Relaxed structures from a DFT study of an adlayer of CoCp on Co/Si-terminated CoSi(100)

They can include metastable forms and reference structures, such as a clean host or a free molecule. Learned potentials proposed many of the starting structures, and made any amorphous part.

A slab (C35Co71H35Si64, net moment 3.5 μB), relaxed in rev-vdW-DF2 with the first 64 atoms held:
205
Lattice="12.4992 0 0 0 12.4992 0 0 0 27.5" pbc="T T F"
Co 0 2.219 6
Co 6.25 2.219 6
Co 3.125 5.344 6
Co 9.374 5.344 6
Co 0 8.469 6
Co 6.25 8.469 6
Co 3.125 11.594 6
Co 9.374 11.594 6
Si 0.983 0 6.055
Si 7.232 0 6.055
Si 4.107 3.125 6.055
Si 10.357 3.125 6.055
Si 0.983 6.25 6.055
Si 7.232 6.25 6.055
Si 4.107 9.374 6.055
Si 10.357 9.374 6.055
Si 4.687 0.58 6.874
Si 10.937 0.58 6.874
Co 2.468 1.562 6.929
Co 8.718 1.562 6.929
Si 1.562 3.704 6.874
Si 7.812 3.704 6.874
Co 5.593 4.687 6.929
Co 11.842 4.687 6.929
Si 4.687 6.829 6.874
Si 10.937 6.829 6.874
Co 2.468 7.812 6.929
Co 8.718 7.812 6.929
Si 1.562 9.954 6.874
Si 7.812 9.954 6.874
Co 5.593 10.937 6.929
Co 11.842 10.937 6.929
Co 4.687 2.468 8.21
Co 10.937 2.468 8.21
Co 1.562 5.593 8.21
Co 7.812 5.593 8.21
Co 4.687 8.718 8.21
Co 10.937 8.718 8.21
Co 1.562 11.842 8.21
Co 7.812 11.842 8.21
Si 0.58 1.562 8.264
Si 6.829 1.562 8.264
Si 3.704 4.687 8.264
Si 9.954 4.687 8.264
Si 0.58 7.812 8.264
Si 6.829 7.812 8.264
Si 3.704 10.937 8.264
Si 9.954 10.937 8.264
Co 5.344 0 9.138
Co 11.594 0 9.138
Si 3.125 0.983 9.084
Si 9.374 0.983 9.084
Co 2.219 3.125 9.138
Co 8.469 3.125 9.138
Si 0 4.107 9.084
Si 6.25 4.107 9.084
Co 5.344 6.25 9.138
Co 11.594 6.25 9.138
Si 3.125 7.232 9.084
Si 9.374 7.232 9.084
Co 2.219 9.374 9.138
Co 8.469 9.374 9.138
Si 0 10.357 9.084
Si 6.25 10.357 9.084
Co 0.017 2.213 10.417
Co 6.277 2.217 10.426
Co 3.162 5.332 10.419
Co 9.386 5.34 10.439
Co 0.009 8.461 10.437
Co 6.271 8.469 10.43
Co 3.124 11.594 10.413
Co 9.395 11.594 10.41
Si 7.244 12.495 10.448
Si 0.982 0.008 10.489
Si 4.127 3.121 10.478
Si 10.365 3.132 10.46
Si 0.997 6.25 10.451
Si 7.245 6.244 10.515
Si 4.117 9.385 10.472
Si 10.355 9.367 10.505
Si 4.67 0.577 11.288
Si 10.965 0.563 11.307
Co 2.457 1.57 11.314
Co 8.739 1.56 11.3
Si 1.569 3.687 11.285
Si 7.82 3.687 11.345
Co 11.847 4.692 11.302
Si 4.703 6.818 11.318
Co 2.487 7.792 11.283
Si 7.815 9.921 11.318
Si 1.55 9.952 11.306
Co 11.834 10.926 11.324
Co 5.59 10.955 11.322
Co 5.63 4.674 11.35
Si 10.92 6.799 11.356
Co 8.73 7.781 11.37
Co 1.582 5.555 12.541
Co 7.85 11.859 12.54
Co 4.688 2.434 12.592
Co 10.952 2.487 12.56
Co 4.694 8.73 12.57
Co 10.954 8.687 12.625
Co 1.597 11.886 12.601
Si 6.885 1.5 12.71
Si 3.76 4.602 12.724
Co 7.823 5.54 12.657
Si 0.623 7.721 12.725
Si 9.999 4.635 12.794
Si 6.876 7.739 12.842
Si 3.695 10.928 12.761
Si 9.957 10.969 12.812
Si 0.556 1.613 12.852
Si 9.454 0.913 13.413
Si 0.037 4.077 13.446
Co 2.183 9.349 13.402
Si 3.161 0.978 13.488
Co 8.492 3.012 13.522
Co 2.134 3.154 13.502
Co 5.313 6.236 13.483
Co 11.617 6.18 13.524
Si 3.194 7.306 13.475
Co 8.456 9.353 13.482
Si 0.041 10.394 13.484
Si 6.313 10.424 13.466
Co 5.286 12.476 13.479
Co 11.576 12.485 13.502
Si 6.258 4.108 13.607
Si 9.417 7.304 13.694
Co 2.993 5.414 14.607
Co 6.212 2.143 14.733
Co 1.402 0.83 14.815
Co 9.409 5.4 14.816
Co 0.09 8.588 14.755
Co 6.067 8.677 14.752
Co 10.465 9.967 14.808
H 4.867 12.056 15.226
H 8.752 2.582 15.315
C 5.416 0.469 15.59
H 2.534 3.238 15.58
H 12.045 5.859 15.551
C 8.996 3.602 15.682
H 2.056 6.743 15.734
H 8.698 10.452 15.748
H 1.53 10.706 15.654
H 11.575 11.876 15.747
H 7.543 12.266 15.651
C 6.801 0.496 15.949
H 11.225 3.487 15.857
C 12.327 6.869 15.855
C 1.165 7.312 16.002
C 1.308 11.691 16.038
C 0.029 12.345 15.981
H 9.652 0.475 16.054
H 3.772 1.937 16.081
C 10.301 4.005 16.098
H 6.992 4.537 16.059
H 3.767 7.619 16.13
C 4.808 1.655 16.16
C 2.587 4.167 16.176
H 4.782 4.629 16.189
C 8.066 4.582 16.187
C 4.728 8.093 16.259
H 4.212 10.267 16.287
H 6.106 6.326 16.393
C 5.973 7.4 16.399
H 10.399 7.869 16.421
C 11.48 7.921 16.351
C 4.967 9.488 16.36
C 0.197 1.154 16.523
C 9.489 10.757 16.477
C 2.235 0.073 16.633
C 3.786 4.866 16.551
C 6.988 8.384 16.561
C 1.169 8.608 16.573
C 6.366 9.675 16.554
C 7.032 1.653 16.724
H 11.903 1.879 16.667
H 8.051 8.207 16.652
H 6.871 10.618 16.727
C 12.313 8.986 16.814
H 2.055 9.174 16.848
C 9.657 12.17 16.791
C 1.556 1.293 16.914
C 5.81 2.362 16.863
C 10.162 5.19 16.869
C 8.79 5.55 16.915
H 3.271 12.355 16.863
H 0.542 4.174 17.096
C 1.573 4.523 17.119
H 7.98 1.927 17.174
H 11.971 9.897 17.296
H 1.989 2.162 17.398
H 5.659 3.263 17.448
H 10.96 5.71 17.385
H 8.372 6.388 17.462
C 3.483 5.597 17.739
C 9.561 10.081 17.769
H 9.424 9.018 17.954
C 2.138 5.376 18.079
C 9.906 12.312 18.137
H 4.183 6.215 18.299
H 10.132 0.744 18.656
C 9.844 11.009 18.746
H 1.611 5.827 18.919
H 9.99 10.797 19.805

A slab (C35Co71H35Si64, net moment 3.3 μB), relaxed in rev-vdW-DF2 with the first 64 atoms held:
205
Lattice="12.4992 0 0 0 12.4992 0 0 0 27.5" pbc="T T F"
Co 0 2.219 6
Co 6.25 2.219 6
Co 3.125 5.344 6
Co 9.374 5.344 6
Co 0 8.469 6
Co 6.25 8.469 6
Co 3.125 11.594 6
Co 9.374 11.594 6
Si 0.983 0 6.055
Si 7.232 0 6.055
Si 4.107 3.125 6.055
Si 10.357 3.125 6.055
Si 0.983 6.25 6.055
Si 7.232 6.25 6.055
Si 4.107 9.374 6.055
Si 10.357 9.374 6.055
Si 4.687 0.58 6.874
Si 10.937 0.58 6.874
Co 2.468 1.562 6.929
Co 8.718 1.562 6.929
Si 1.562 3.704 6.874
Si 7.812 3.704 6.874
Co 5.593 4.687 6.929
Co 11.842 4.687 6.929
Si 4.687 6.829 6.874
Si 10.937 6.829 6.874
Co 2.468 7.812 6.929
Co 8.718 7.812 6.929
Si 1.562 9.954 6.874
Si 7.812 9.954 6.874
Co 5.593 10.937 6.929
Co 11.842 10.937 6.929
Co 4.687 2.468 8.21
Co 10.937 2.468 8.21
Co 1.562 5.593 8.21
Co 7.812 5.593 8.21
Co 4.687 8.718 8.21
Co 10.937 8.718 8.21
Co 1.562 11.842 8.21
Co 7.812 11.842 8.21
Si 0.58 1.562 8.264
Si 6.829 1.562 8.264
Si 3.704 4.687 8.264
Si 9.954 4.687 8.264
Si 0.58 7.812 8.264
Si 6.829 7.812 8.264
Si 3.704 10.937 8.264
Si 9.954 10.937 8.264
Co 5.344 0 9.138
Co 11.594 0 9.138
Si 3.125 0.983 9.084
Si 9.374 0.983 9.084
Co 2.219 3.125 9.138
Co 8.469 3.125 9.138
Si 0 4.107 9.084
Si 6.25 4.107 9.084
Co 5.344 6.25 9.138
Co 11.594 6.25 9.138
Si 3.125 7.232 9.084
Si 9.374 7.232 9.084
Co 2.219 9.374 9.138
Co 8.469 9.374 9.138
Si 0 10.357 9.084
Si 6.25 10.357 9.084
Co 0.022 2.217 10.421
Co 6.268 2.209 10.422
Co 3.154 5.324 10.426
Co 9.379 5.348 10.445
Co 0.015 8.464 10.434
Co 6.263 8.469 10.433
Co 3.122 11.595 10.421
Co 9.405 11.595 10.413
Si 7.246 12.496 10.445
Si 0.988 0.017 10.496
Si 4.122 3.108 10.477
Si 10.365 3.135 10.457
Si 0.994 6.25 10.455
Si 7.236 6.258 10.525
Si 4.108 9.371 10.473
Si 10.364 9.372 10.496
Si 4.671 0.562 11.29
Si 10.973 0.57 11.304
Co 8.739 1.565 11.301
Si 1.562 3.697 11.301
Si 7.809 3.688 11.336
Co 5.623 4.651 11.335
Co 11.843 4.697 11.295
Si 4.704 6.813 11.31
Si 10.918 6.808 11.347
Co 2.491 7.795 11.281
Si 7.839 9.933 11.297
Si 1.557 9.956 11.32
Co 5.58 10.939 11.296
Co 11.85 10.929 11.317
Co 2.452 1.597 11.351
Co 8.721 7.809 11.388
Co 7.848 11.848 12.532
Co 4.69 2.401 12.605
Co 10.959 2.492 12.56
Co 1.568 5.572 12.561
Co 4.726 8.74 12.613
Co 10.964 8.693 12.612
Co 1.603 11.908 12.621
Si 6.875 1.47 12.696
Si 3.745 4.573 12.702
Co 7.789 5.544 12.651
Si 0.609 7.742 12.723
Si 9.978 4.633 12.778
Si 3.692 10.928 12.773
Si 9.967 10.986 12.787
Si 0.573 1.625 12.883
Si 6.845 7.789 12.89
Si 9.454 0.941 13.409
Si 0.007 4.087 13.426
Si 3.095 7.276 13.427
Co 2.202 9.351 13.435
Si 6.299 10.296 13.353
Co 11.575 0.001 13.495
Si 3.176 0.957 13.505
Co 8.455 3.015 13.512
Co 5.316 6.197 13.453
Co 11.595 6.188 13.521
Co 8.435 9.389 13.536
Si 0.072 10.41 13.478
Co 5.305 12.408 13.48
Si 6.229 4.049 13.583
Si 9.39 7.298 13.627
Co 2.135 3.19 13.66
Co 3.228 5.462 14.637
Co 6.213 2.05 14.742
Co 9.357 5.42 14.781
Co 0.053 8.593 14.757
Co 10.581 10.045 14.766
Co 1.431 0.869 14.866
Co 4.529 7.793 15.058
H 8.458 2.66 15.294
H 7.934 9.998 15.259
H 4.74 12.023 15.31
H 2.216 2.945 15.36
H 12.013 5.845 15.451
H 9.43 12.219 15.523
C 8.787 3.669 15.639
C 5.353 0.386 15.657
H 1.327 10.733 15.702
H 7.413 12.022 15.713
H 10.971 3.334 15.83
C 2.301 4.048 15.751
H 1.993 6.824 15.827
C 12.251 6.856 15.796
H 7.228 7.73 15.8
H 6.051 10.19 15.834
H 11.497 12.123 15.772
C 12.477 0.002 16.044
C 6.74 0.324 15.981
H 6.864 4.803 15.966
C 8.809 10.084 15.954
C 10.112 3.949 16.079
C 7.934 4.728 16.125
C 1.063 7.341 16.052
C 5.606 9.251 16.145
C 1.195 11.736 16.086
C 4.842 1.621 16.213
H 3.821 1.962 16.166
H 4.517 4.128 16.156
H 10.248 7.762 16.239
C 6.243 7.974 16.189
C 9.491 11.345 16.173
C 11.326 7.851 16.257
H 0.168 4.186 16.445
C 3.514 4.387 16.489
C 0.266 1.284 16.587
C 0.954 8.625 16.649
C 2.204 0.031 16.679
C 7.084 1.486 16.699
H 12.055 2.088 16.735
C 1.216 4.343 16.67
C 4.296 9.127 16.685
C 10.078 5.152 16.829
C 5.325 7.06 16.783
C 12.068 8.943 16.792
H 3.588 9.944 16.784
C 5.917 2.285 16.857
C 8.739 5.634 16.852
H 3.225 12.229 16.888
C 1.637 1.3 16.973
H 5.508 6.014 16.994
H 1.776 9.237 16.995
H 8.072 1.708 17.095
C 4.116 7.774 17.085
C 8.762 9.438 17.241
H 10.918 5.614 17.336
H 11.657 9.827 17.273
H 5.857 3.208 17.426
H 8.395 6.52 17.376
H 2.144 2.133 17.454
H 8.311 8.477 17.457
C 9.826 11.426 17.548
H 3.237 7.346 17.555
C 3.147 4.816 17.776
C 1.731 4.789 17.878
H 10.352 12.256 18.02
C 9.372 10.258 18.189
H 3.831 5.11 18.572
H 1.15 5.094 18.748
H 9.504 10.015 19.243

A slab (C35Co71H35Si64, net moment 3.8 μB), relaxed in rev-vdW-DF2 with the first 64 atoms held:
205
Lattice="12.4992 0 0 0 12.4992 0 0 0 27.5" pbc="T T F"
Co 0 2.219 6
Co 6.25 2.219 6
Co 3.125 5.344 6
Co 9.374 5.344 6
Co 0 8.469 6
Co 6.25 8.469 6
Co 3.125 11.594 6
Co 9.374 11.594 6
Si 0.983 0 6.055
Si 7.232 0 6.055
Si 4.107 3.125 6.055
Si 10.357 3.125 6.055
Si 0.983 6.25 6.055
Si 7.232 6.25 6.055
Si 4.107 9.374 6.055
Si 10.357 9.374 6.055
Si 4.687 0.58 6.874
Si 10.937 0.58 6.874
Co 2.468 1.562 6.929
Co 8.718 1.562 6.929
Si 1.562 3.704 6.874
Si 7.812 3.704 6.874
Co 5.593 4.687 6.929
Co 11.842 4.687 6.929
Si 4.687 6.829 6.874
Si 10.937 6.829 6.874
Co 2.468 7.812 6.929
Co 8.718 7.812 6.929
Si 1.562 9.954 6.874
Si 7.812 9.954 6.874
Co 5.593 10.937 6.929
Co 11.842 10.937 6.929
Co 4.687 2.468 8.21
Co 10.937 2.468 8.21
Co 1.562 5.593 8.21
Co 7.812 5.593 8.21
Co 4.687 8.718 8.21
Co 10.937 8.718 8.21
Co 1.562 11.842 8.21
Co 7.812 11.842 8.21
Si 0.58 1.562 8.264
Si 6.829 1.562 8.264
Si 3.704 4.687 8.264
Si 9.954 4.687 8.264
Si 0.58 7.812 8.264
Si 6.829 7.812 8.264
Si 3.704 10.937 8.264
Si 9.954 10.937 8.264
Co 5.344 0 9.138
Co 11.594 0 9.138
Si 3.125 0.983 9.084
Si 9.374 0.983 9.084
Co 2.219 3.125 9.138
Co 8.469 3.125 9.138
Si 0 4.107 9.084
Si 6.25 4.107 9.084
Co 5.344 6.25 9.138
Co 11.594 6.25 9.138
Si 3.125 7.232 9.084
Si 9.374 7.232 9.084
Co 2.219 9.374 9.138
Co 8.469 9.374 9.138
Si 0 10.357 9.084
Si 6.25 10.357 9.084
Co 0.016 2.216 10.412
Co 6.271 2.219 10.426
Co 3.163 5.335 10.422
Co 9.387 5.345 10.44
Co 0.01 8.462 10.439
Co 6.27 8.468 10.432
Co 3.119 11.59 10.413
Co 9.394 11.591 10.406
Si 7.241 12.494 10.441
Si 0.98 0.002 10.49
Si 4.123 3.124 10.484
Si 10.365 3.14 10.454
Si 0.998 6.25 10.458
Si 7.244 6.245 10.518
Si 4.115 9.38 10.476
Si 10.359 9.368 10.508
Si 4.661 0.578 11.288
Si 10.957 0.568 11.289
Co 2.456 1.566 11.308
Co 8.733 1.565 11.287
Si 1.571 3.694 11.284
Si 7.819 3.692 11.343
Co 11.851 4.697 11.296
Si 4.706 6.815 11.324
Co 2.487 7.791 11.292
Si 1.546 9.946 11.318
Si 7.814 9.921 11.315
Co 11.841 10.924 11.331
Co 5.585 10.957 11.319
Co 5.626 4.673 11.358
Si 10.923 6.802 11.359
Co 8.734 7.782 11.373
Co 10.945 2.499 12.545
Co 7.849 11.862 12.529
Co 4.673 2.431 12.601
Co 1.594 5.56 12.558
Co 4.694 8.724 12.578
Co 10.966 8.694 12.629
Co 1.594 11.881 12.611
Si 6.879 1.5 12.693
Co 7.829 5.543 12.66
Si 0.626 7.727 12.738
Si 0.55 1.62 12.801
Si 3.755 4.599 12.753
Si 10.004 4.643 12.8
Si 6.88 7.739 12.844
Si 3.692 10.924 12.76
Si 9.96 10.973 12.808
Si 9.44 0.916 13.388
Si 0.035 4.088 13.445
Co 2.188 9.347 13.422
Co 11.563 0.011 13.455
Si 3.119 0.974 13.502
Co 8.495 3.015 13.517
Co 2.122 3.148 13.486
Co 5.316 6.23 13.494
Co 11.62 6.19 13.522
Si 3.192 7.283 13.474
Co 8.458 9.36 13.476
Si 0.056 10.433 13.537
Si 6.312 10.447 13.458
Co 5.269 12.485 13.476
Si 6.268 4.102 13.606
Si 9.435 7.316 13.708
Co 6.229 2.128 14.718
Co 3.031 5.412 14.675
Co 6.106 8.715 14.744
Co 1.308 0.87 14.807
Co 9.419 5.411 14.823
Co 0.101 8.598 14.773
Co 10.469 9.944 14.796
H 4.792 12.082 15.213
H 8.752 2.595 15.331
C 5.373 0.477 15.572
C 9.001 3.611 15.7
H 12.221 5.868 15.662
H 8.721 10.263 15.749
H 7.472 12.204 15.661
H 11.128 1.304 15.782
H 2.469 3.439 15.823
H 2.18 6.875 15.761
C 6.753 0.461 15.949
H 11.228 3.495 15.893
C 12.46 6.89 15.947
H 12.107 11.311 15.95
H 9.494 0.301 15.959
H 3.795 2.033 15.954
C 1.272 7.419 16.025
C 12.133 1.032 16.07
C 4.804 1.693 16.112
C 10.306 4.02 16.11
H 6.998 4.549 16.068
H 3.804 7.681 16.103
C 0.17 12.213 16.143
H 4.857 4.619 16.156
C 8.072 4.595 16.196
C 4.771 8.136 16.236
H 6.133 6.351 16.326
H 4.286 10.319 16.315
C 2.654 4.334 16.43
C 6.01 7.425 16.359
C 11.572 7.908 16.428
C 5.027 9.524 16.369
C 0.646 1.927 16.483
H 10.496 7.81 16.52
C 7.034 8.392 16.544
C 1.219 8.744 16.537
C 9.487 10.623 16.483
H 0.551 2.999 16.553
C 3.931 4.962 16.613
H 8.094 8.2 16.631
C 6.427 9.688 16.566
C 1.514 12.294 16.617
C 7.018 1.617 16.713
H 2.076 9.379 16.738
C 9.606 12.044 16.732
C 5.818 2.369 16.833
C 12.353 9.033 16.831
H 6.941 10.62 16.764
H 2.189 11.465 16.8
C 1.796 1.165 16.852
C 10.169 5.214 16.866
C 8.796 5.57 16.915
H 7.971 1.864 17.169
H 2.685 1.56 17.327
H 11.966 9.914 17.331
H 5.692 3.278 17.41
H 10.968 5.735 17.379
C 1.797 4.809 17.469
H 8.376 6.409 17.459
H 0.744 4.573 17.611
C 3.836 5.76 17.797
C 9.598 9.998 17.795
H 9.507 8.939 18.023
C 9.876 12.256 18.067
H 4.643 6.331 18.249
C 2.536 5.664 18.304
H 10.074 0.717 18.544
C 9.866 10.979 18.728
H 2.151 6.186 19.178
H 10.038 10.815 19.791

A slab (C40Co72H40Si64, net moment 2.6 μB), relaxed in rev-vdW-DF2 with the first 64 atoms held:
216
Lattice="12.4992 0 0 0 12.4992 0 0 0 27.5" pbc="T T F"
Co 0 2.219 6
Co 6.25 2.219 6
Co 3.125 5.344 6
Co 9.374 5.344 6
Co 0 8.469 6
Co 6.25 8.469 6
Co 3.125 11.594 6
Co 9.374 11.594 6
Si 0.983 0 6.055
Si 7.232 0 6.055
Si 4.107 3.125 6.055
Si 10.357 3.125 6.055
Si 0.983 6.25 6.055
Si 7.232 6.25 6.055
Si 4.107 9.374 6.055
Si 10.357 9.374 6.055
Si 4.687 0.58 6.874
Si 10.937 0.58 6.874
Co 2.468 1.562 6.929
Co 8.718 1.562 6.929
Si 1.562 3.704 6.874
Si 7.812 3.704 6.874
Co 5.593 4.687 6.929
Co 11.842 4.687 6.929
Si 4.687 6.829 6.874
Si 10.937 6.829 6.874
Co 2.468 7.812 6.929
Co 8.718 7.812 6.929
Si 1.562 9.954 6.874
Si 7.812 9.954 6.874
Co 5.593 10.937 6.929
Co 11.842 10.937 6.929
Co 4.687 2.468 8.21
Co 10.937 2.468 8.21
Co 1.562 5.593 8.21
Co 7.812 5.593 8.21
Co 4.687 8.718 8.21
Co 10.937 8.718 8.21
Co 1.562 11.842 8.21
Co 7.812 11.842 8.21
Si 0.58 1.562 8.264
Si 6.829 1.562 8.264
Si 3.704 4.687 8.264
Si 9.954 4.687 8.264
Si 0.58 7.812 8.264
Si 6.829 7.812 8.264
Si 3.704 10.937 8.264
Si 9.954 10.937 8.264
Co 5.344 0 9.138
Co 11.594 0 9.138
Si 3.125 0.983 9.084
Si 9.374 0.983 9.084
Co 2.219 3.125 9.138
Co 8.469 3.125 9.138
Si 0 4.107 9.084
Si 6.25 4.107 9.084
Co 5.344 6.25 9.138
Co 11.594 6.25 9.138
Si 3.125 7.232 9.084
Si 9.374 7.232 9.084
Co 2.219 9.374 9.138
Co 8.469 9.374 9.138
Si 0 10.357 9.084
Si 6.25 10.357 9.084
Co 0.036 2.215 10.409
Co 6.253 2.227 10.422
Co 3.137 5.334 10.42
Co 9.393 5.351 10.424
Co 0.019 8.452 10.43
Co 6.264 8.466 10.413
Co 3.143 11.6 10.427
Co 9.398 11.592 10.414
Si 0.997 -0.001 10.514
Si 7.234 0.007 10.47
Si 4.106 3.118 10.502
Si 10.374 3.122 10.476
Si 0.989 6.243 10.479
Si 7.239 6.246 10.486
Si 4.113 9.392 10.477
Si 10.366 9.361 10.487
Si 4.698 0.547 11.34
Si 10.979 0.563 11.293
Co 8.722 1.578 11.294
Si 1.575 3.667 11.32
Si 7.819 3.702 11.306
Co 5.593 4.698 11.335
Co 11.853 4.674 11.321
Si 4.695 6.824 11.285
Si 10.956 6.795 11.335
Co 2.479 7.812 11.299
Co 8.728 7.796 11.328
Si 1.575 9.932 11.33
Si 7.807 9.93 11.322
Co 5.606 10.92 11.326
Co 11.874 10.917 11.304
Co 2.476 1.547 11.376
Co 7.836 11.838 12.544
Co 10.996 2.435 12.568
Co 4.706 2.464 12.619
Co 1.585 5.569 12.588
Co 7.842 5.579 12.596
Co 4.729 8.728 12.579
Co 10.957 8.681 12.6
Co 1.622 11.795 12.625
Si 6.827 1.59 12.731
Si 6.815 7.828 12.733
Si 9.953 10.95 12.683
Si 3.687 4.66 12.767
Si 9.962 4.656 12.778
Si 0.545 7.795 12.768
Si 0.61 1.498 12.906
Si 3.761 10.89 12.851
Si 9.47 0.887 13.421
Si 3.215 7.18 13.403
Si 3.262 0.849 13.539
Co 8.453 3.098 13.512
Si 0.09 3.988 13.465
Si 6.318 4.008 13.509
Co 5.305 6.176 13.496
Si 9.463 7.076 13.51
Co 8.489 9.227 13.485
Co 2.191 9.297 13.514
Si 0.023 10.293 13.523
Co 5.424 12.45 13.491
Co 11.557 12.434 13.477
Co 2.193 3.022 13.559
Co 11.603 6.121 13.586
Si 6.335 10.358 13.597
Co 7.699 1.045 14.696
Co 1.438 7.172 14.69
Co 10.559 10.358 14.732
Co 10.807 3.99 14.768
Co 4.483 4.06 14.805
Co 7.549 7.18 14.78
Co 1.473 0.627 14.878
H 8.486 3.707 15.016
H 4.8 6.165 15.121
H 8.044 8.885 15.082
H 8.334 11.767 15.111
H 10.827 2.001 15.325
H 1.718 3.177 15.286
H 11.966 6.377 15.328
C 8.947 9.545 15.448
H 2.418 9.624 15.409
C 5.802 6.599 15.481
H 5.328 8.768 15.479
H 11.276 0.195 15.643
C 8.668 2.626 15.559
C 2.727 3.548 15.61
Co 6.773 11.556 15.708
H 4.015 12.108 15.692
H 2.429 5.779 15.795
H 12.352 8.809 15.792
C 11.547 5.431 15.87
C 5.921 7.957 15.884
C 2.096 8.666 15.907
C 8.69 10.892 15.872
C 12.297 0.279 16.004
H 3.826 1.658 16.025
C 10.065 2.402 16.005
H 9.402 5.999 16.035
H 0.494 10.651 15.977
H 6.987 4.784 16.112
C 2.993 4.88 16.051
C 3.765 2.722 16.17
C 6.83 5.849 16.179
H 10.384 7.976 16.224
C 10.059 9.012 16.198
C 0.692 11.683 16.211
H 5.801 1.557 16.301
C 0.726 8.399 16.291
C 4.897 12.006 16.314
C 0.451 1.453 16.489
H 0.061 2.467 16.505
C 10.263 5.561 16.522
C 5.822 0.544 16.674
C 9.777 11.242 16.722
C 7.933 2.761 16.797
H 6.905 3.084 16.845
H 0.989 4.681 16.79
C 6.973 8.034 16.829
C 4.096 4.848 16.938
C 12.435 4.883 16.898
C 1.845 12.151 16.875
C 4.574 3.522 17.013
C 7.516 6.747 17.027
C 2.908 8.106 16.979
H 3.991 8.072 17.007
C 10.584 10.095 16.953
C 5.253 10.824 17.047
C 1.692 1.046 17.055
H 4.696 9.896 17.051
H 9.947 12.235 17.137
H 2.658 11.533 17.238
H 7.352 8.941 17.283
C 10.075 2.276 17.398
H 4.511 5.704 17.461
C 0.727 7.734 17.533
H 2.371 1.694 17.596
H 11.46 10.059 17.596
C 6.762 12.483 17.582
H 5.36 3.176 17.676
H 8.334 6.522 17.7
C 6.396 11.12 17.81
C 8.772 2.52 17.879
C 10.383 5.159 17.853
C 2.07 7.566 17.949
H 7.624 0.486 18.006
H 10.933 2.023 18.015
C 11.722 4.738 18.073
H 12.343 7.379 18.061
H 6.926 10.445 18.478
H 9.586 5.118 18.593
H 2.395 7.046 18.849
H 8.473 2.529 18.928
H 12.119 4.336 19.006
